Relaxed surfaces of Ta2Se (P4/nmm)

Miller indices refer to the conventional cell with roughly a = 3.4 Å, c = 9.9 Å. A slab's termination, or an adsorbate's site, needn't be the most stable one. Unless it was free, the lattice is the bulk crystal's, which may come from another functional.

A (001) slab (2 Se and 4 Ta atoms), relaxed in RPBE:
6
Lattice="3.3744 0 0 0 3.3744 0 0 0 22.2192" pbc="T T F"
Se 2.531 2.531 7.41
Ta 0.844 0.844 8.684
Ta 2.531 2.531 10.328
Ta 0.844 0.844 11.891
Ta 2.531 2.531 13.535
Se 0.844 0.844 14.809

A (001) slab with O added as an adsorbate (1 O, 8 Se and 16 Ta atoms), relaxed in RPBE with the first 12 atoms held:
25
Lattice="6.7487 0 0 0 6.7487 0 0 0 22.2192" pbc="T T F"
Se 2.531 2.531 6.16
Se 5.905 2.531 6.16
Se 2.531 5.905 6.16
Se 5.905 5.905 6.16
Ta 0.844 0.844 7.434
Ta 4.218 0.844 7.434
Ta 0.844 4.218 7.434
Ta 4.218 4.218 7.434
Ta 2.531 2.531 9.078
Ta 5.905 2.531 9.078
Ta 2.531 5.905 9.078
Ta 5.905 5.905 9.078
Ta 0.867 0.867 10.639
Ta 4.195 0.867 10.639
Ta 0.867 4.195 10.639
Ta 4.194 4.194 10.639
Ta 5.905 5.905 12.172
Ta 5.906 2.53 12.301
Ta 2.53 5.906 12.301
Ta 2.531 2.531 12.702
Se 4.34 4.34 13.549
Se 0.722 0.722 13.552
Se 4.34 0.722 13.551
Se 0.722 4.34 13.551
O 2.532 2.532 14.522

A (001) slab (8 Se and 16 Ta atoms), relaxed in RPBE with the first 12 atoms held:
24
Lattice="6.7487 0 0 0 6.7487 0 0 0 22.2192" pbc="T T F"
Se 2.531 2.531 6.16
Se 5.905 2.531 6.16
Se 2.531 5.905 6.16
Se 5.905 5.905 6.16
Ta 0.844 0.844 7.434
Ta 4.218 0.844 7.434
Ta 0.844 4.218 7.434
Ta 4.218 4.218 7.434
Ta 2.531 2.531 9.078
Ta 5.905 2.531 9.078
Ta 2.531 5.905 9.078
Ta 5.905 5.905 9.078
Ta 0.844 0.844 10.636
Ta 4.218 0.844 10.636
Ta 0.844 4.218 10.636
Ta 4.218 4.218 10.636
Ta 2.531 2.531 12.276
Ta 5.906 2.53 12.276
Ta 2.53 5.906 12.276
Ta 5.905 5.905 12.277
Se 0.844 0.844 13.555
Se 4.218 0.844 13.554
Se 0.844 4.218 13.554
Se 4.218 4.218 13.553
